Relaxed structures from a DFT study of I on Te's site in free-standing monolayer 2H-MoTe2

They can include metastable forms and reference structures, such as a clean host or a free molecule. Learned potentials proposed many of the starting structures, and made any amorphous part.

A slab (IMo36Te71, charge -1, net moment 2 μB), relaxed in r2SCAN+rVV10:
108
Lattice="21.2375 0 0 -10.6187 18.3922 0 0 0 20" pbc="T T F"
Te 3.581 2.009 8.155
Te 7.091 2.035 8.185
Te 10.617 2.037 8.178
Te 14.144 2.04 8.191
Te 17.652 2.047 8.175
Te -1.795 5.146 8.177
Te 1.734 5.072 8.244
Te 5.297 5.087 8.197
Te 8.844 5.107 8.176
Te 12.381 5.111 8.179
Te 15.917 5.115 8.197
Te -3.543 8.188 8.19
Te -0.006 8.187 8.178
Te 3.53 8.161 8.18
Te 7.071 8.168 8.181
Te 10.612 8.178 8.178
Te 14.153 8.18 8.179
Te -5.305 11.244 8.178
Te -1.767 11.246 8.177
Te 1.771 11.236 8.182
Te 5.31 11.239 8.178
Te 12.388 11.245 8.176
Te 8.85 11.25 8.181
Te -7.066 14.299 8.185
Te -3.527 14.301 8.175
Te 0.005 14.302 8.178
Te 3.543 14.306 8.183
Te 7.086 14.321 8.18
Te 10.632 14.327 8.197
Te -8.798 17.352 8.154
Te -5.29 17.359 8.2
Te -1.76 17.362 8.175
Te 1.766 17.365 8.177
Te 5.295 17.369 8.178
Te 8.863 17.421 8.245
Te -0.032 2.062 8.304
Mo 17.619 0.029 9.996
Mo 1.93 2.989 10.006
Mo 5.318 3.025 9.989
Mo 8.856 3.065 9.973
Mo 12.371 3.068 9.974
Mo 15.899 3.066 9.989
Mo 19.291 3.164 10.005
Mo 3.543 6.135 9.984
Mo 7.079 6.12 9.974
Mo 10.61 6.132 9.97
Mo 14.14 6.141 9.976
Mo -3.555 6.155 9.989
Mo -0.062 6.184 9.996
Mo -5.319 9.21 9.974
Mo -1.763 9.219 9.979
Mo 1.766 9.195 9.978
Mo 5.301 9.194 9.971
Mo 8.842 9.2 9.969
Mo 12.383 9.203 9.97
Mo -7.075 12.255 9.973
Mo -3.532 12.267 9.974
Mo 0.001 12.263 9.973
Mo 3.541 12.26 9.972
Mo 7.077 12.27 9.971
Mo 10.628 12.267 9.974
Mo -8.809 15.341 9.989
Mo -5.288 15.305 9.979
Mo -1.763 15.323 9.973
Mo 1.768 15.325 9.973
Mo 5.309 15.331 9.977
Mo 8.846 15.322 9.984
Mo -10.471 18.292 10.006
Mo -7.063 18.382 9.995
Mo -3.51 18.384 9.979
Mo -0.001 18.383 9.974
Mo 3.522 18.375 9.979
Te 1.757 5.104 11.743
Te 8.847 17.385 11.742
Te 3.617 1.996 11.845
Te 7.107 2.034 11.774
Te 10.617 2.038 11.768
Te 14.128 2.039 11.769
Te 17.618 2.044 11.821
I -0.035 2.064 11.789
Te 5.308 5.095 11.767
Te 8.847 5.108 11.768
Te 12.376 5.112 11.767
Te 15.904 5.123 11.771
Te -1.81 5.177 11.819
Te -3.55 8.202 11.77
Te -0.005 8.206 11.791
Te 3.537 8.174 11.773
Te 7.073 8.172 11.761
Te 10.611 8.179 11.761
Te 14.149 8.184 11.766
Te -5.305 11.244 11.768
Te 1.773 11.242 11.766
Te 5.311 11.239 11.763
Te 8.848 11.246 11.761
Te 12.388 11.242 11.768
Te -1.767 11.252 11.773
Te -7.057 14.286 11.774
Te -3.522 14.298 11.775
Te 0.005 14.302 11.768
Te 3.539 14.301 11.765
Te 7.079 14.307 11.773
Te 10.63 14.313 11.766
Te -8.769 17.327 11.846
Te -5.276 17.351 11.768
Te -1.755 17.359 11.775
Te 1.76 17.362 11.773
Te 5.279 17.359 11.79

A slab (IMo36Te71, charge -1, net moment 2 μB), relaxed in rev-vdW-DF2:
108
Lattice="21.2289 0 0 -10.6145 18.3848 0 0 0 20" pbc="T T F"
Te 3.558 2.027 8.154
Te 7.079 2.04 8.181
Te 10.613 2.039 8.174
Te 14.148 2.042 8.185
Te 17.669 2.046 8.169
Te -1.782 5.123 8.171
Te 1.752 5.088 8.21
Te 5.301 5.094 8.183
Te 8.843 5.107 8.172
Te 12.382 5.108 8.171
Te 15.917 5.11 8.184
Te -3.539 8.175 8.185
Te -0.003 8.177 8.176
Te 3.532 8.163 8.18
Te 7.073 8.166 8.172
Te 10.611 8.173 8.176
Te 14.151 8.172 8.171
Te -5.305 11.238 8.174
Te -1.769 11.24 8.173
Te 1.769 11.235 8.172
Te 5.307 11.235 8.177
Te 8.848 11.241 8.172
Te 12.382 11.238 8.172
Te -7.072 14.298 8.182
Te -3.534 14.299 8.169
Te 0 14.299 8.178
Te 3.538 14.299 8.173
Te 7.081 14.309 8.18
Te 10.623 14.312 8.184
Te -8.822 17.354 8.153
Te -5.305 17.362 8.193
Te -1.766 17.36 8.169
Te 1.765 17.361 8.173
Te 5.301 17.363 8.176
Te 8.853 17.389 8.211
Te -0.017 2.052 8.264
Mo 3.527 0.006 9.996
Mo 17.65 0.022 9.997
Mo 1.884 3.033 10.004
Mo 5.3 3.041 9.994
Mo 8.851 3.068 9.982
Mo 12.371 3.071 9.982
Mo 15.916 3.066 9.994
Mo 19.339 3.131 10.004
Mo -3.543 6.133 9.994
Mo 3.545 6.124 9.991
Mo 7.075 6.123 9.983
Mo 10.614 6.125 9.981
Mo 14.142 6.134 9.984
Mo -0.036 6.153 9.997
Mo -1.76 9.207 9.986
Mo 1.761 9.2 9.985
Mo 5.312 9.188 9.981
Mo 8.837 9.197 9.98
Mo 12.386 9.195 9.981
Mo 15.911 9.199 9.982
Mo 14.153 12.249 9.982
Mo -3.535 12.263 9.983
Mo 0.002 12.254 9.983
Mo 3.533 12.259 9.982
Mo 7.082 12.255 9.981
Mo 10.618 12.26 9.983
Mo -8.829 15.339 9.994
Mo -5.293 15.309 9.986
Mo -1.775 15.324 9.983
Mo 1.772 15.32 9.982
Mo 5.297 15.325 9.985
Mo 8.852 15.317 9.991
Mo -10.528 18.301 10.004
Mo -3.521 18.378 9.986
Mo -0.004 18.378 9.983
Mo 3.53 18.369 9.986
Te 3.587 2.018 11.846
Te 7.091 2.038 11.793
Te 10.613 2.04 11.79
Te 14.136 2.04 11.788
Te 17.641 2.042 11.828
I -0.018 2.054 11.804
Te -1.793 5.15 11.826
Te 1.767 5.114 11.782
Te 5.31 5.1 11.794
Te 8.846 5.108 11.791
Te 12.378 5.109 11.793
Te 15.907 5.115 11.795
Te -3.544 8.186 11.789
Te -0.002 8.188 11.803
Te 3.538 8.174 11.79
Te 7.075 8.169 11.79
Te 10.61 8.173 11.784
Te 14.148 8.175 11.792
Te -5.305 11.237 11.79
Te -1.769 11.244 11.795
Te 1.77 11.239 11.794
Te 5.308 11.235 11.785
Te 8.847 11.238 11.79
Te 12.383 11.235 11.791
Te -7.065 14.289 11.792
Te -3.531 14.297 11.799
Te 0 14.299 11.787
Te 3.535 14.297 11.793
Te 7.074 14.298 11.79
Te 10.622 14.301 11.794
Te -8.8 17.333 11.847
Te -5.297 17.357 11.787
Te -1.763 17.358 11.799
Te 1.762 17.359 11.795
Te 5.291 17.357 11.803
Te 8.838 17.362 11.78

A slab (IMo36Te71, charge -2, net moment 1 μB), relaxed in rev-vdW-DF2:
108
Lattice="21.2289 0 0 -10.6145 18.3848 0 0 0 20" pbc="T T F"
Te 17.633 2.015 8.031
Te 3.573 2.035 8.122
Te 0.005 8.198 8.134
Te 7.082 2.041 8.178
Te 10.614 2.032 8.162
Te 14.159 2.047 8.201
Te 1.78 5.105 8.208
Te 5.314 5.096 8.188
Te 8.853 5.102 8.17
Te 12.39 5.099 8.158
Te 15.94 5.081 8.174
Te -3.523 8.15 8.169
Te 3.534 8.174 8.186
Te 7.078 8.167 8.163
Te 10.622 8.169 8.169
Te 14.17 8.152 8.173
Te -5.303 11.234 8.169
Te -1.769 11.23 8.18
Te 1.77 11.241 8.168
Te 5.307 11.242 8.174
Te 8.85 11.241 8.172
Te 12.385 11.237 8.169
Te -7.079 14.309 8.174
Te -3.536 14.3 8.159
Te -0.002 14.302 8.171
Te 3.529 14.302 8.158
Te 7.077 14.311 8.167
Te 10.61 14.328 8.183
Te -8.864 17.394 8.185
Te -5.318 17.37 8.197
Te -1.768 17.36 8.168
Te 1.766 17.36 8.159
Te 5.321 17.369 8.21
Te 8.846 17.397 8.184
Te -0.012 2.118 8.281
Te -1.722 5.057 8.266
Mo 3.525 0.049 9.993
Mo 7.093 -0.002 9.981
Mo 17.697 0.111 9.992
Mo 19.177 2.919 10.001
Mo 5.298 3.022 9.992
Mo 16.005 3.004 9.992
Mo 1.965 3.05 10.008
Mo 8.861 3.056 9.977
Mo 12.353 3.071 9.977
Mo 3.561 6.134 9.991
Mo 7.094 6.131 9.978
Mo 10.627 6.122 9.973
Mo 14.149 6.101 9.977
Mo 17.675 6.131 9.985
Mo 0.068 6.25 9.999
Mo -5.295 9.188 9.974
Mo -1.747 9.179 9.981
Mo 1.738 9.212 9.983
Mo 5.324 9.196 9.976
Mo 8.843 9.188 9.973
Mo 12.397 9.187 9.972
Mo -7.078 12.256 9.974
Mo -3.539 12.271 9.975
Mo 0.005 12.263 9.976
Mo 3.53 12.273 9.976
Mo 7.081 12.266 9.975
Mo 10.618 12.27 9.977
Mo -8.841 15.337 9.989
Mo -5.293 15.307 9.979
Mo -1.778 15.319 9.976
Mo 1.771 15.326 9.976
Mo 5.29 15.287 9.979
Mo 8.826 15.335 9.988
Mo 0.004 18.378 9.977
Mo 3.509 18.371 9.981
Mo 10.611 18.368 10.006
Te -1.746 5.087 11.723
Te 7.097 2.038 11.788
Te 10.615 2.032 11.791
Te 14.146 2.045 11.764
I -0.008 2.118 11.76
Te 1.8 5.135 11.791
Te 5.327 5.101 11.785
Te 8.858 5.104 11.781
Te 12.387 5.102 11.792
Te 15.929 5.087 11.792
Te -3.531 8.162 11.789
Te 0.004 8.218 11.841
Te 3.541 8.189 11.778
Te 7.081 8.171 11.788
Te 10.622 8.17 11.776
Te 14.167 8.155 11.775
Te -5.304 11.233 11.778
Te -1.77 11.236 11.774
Te 1.77 11.249 11.788
Te 5.308 11.243 11.776
Te 8.849 11.238 11.777
Te 12.386 11.233 11.779
Te -7.07 14.297 11.786
Te -3.533 14.297 11.794
Te -0.002 14.303 11.781
Te 3.526 14.3 11.796
Te 7.068 14.3 11.794
Te 10.609 14.314 11.785
Te -8.843 17.367 11.806
Te -5.308 17.362 11.773
Te -1.764 17.357 11.788
Te 1.762 17.357 11.797
Te 5.311 17.362 11.759
Te 8.825 17.371 11.808
Te 3.606 2.021 11.879
Te 17.602 1.999 11.969
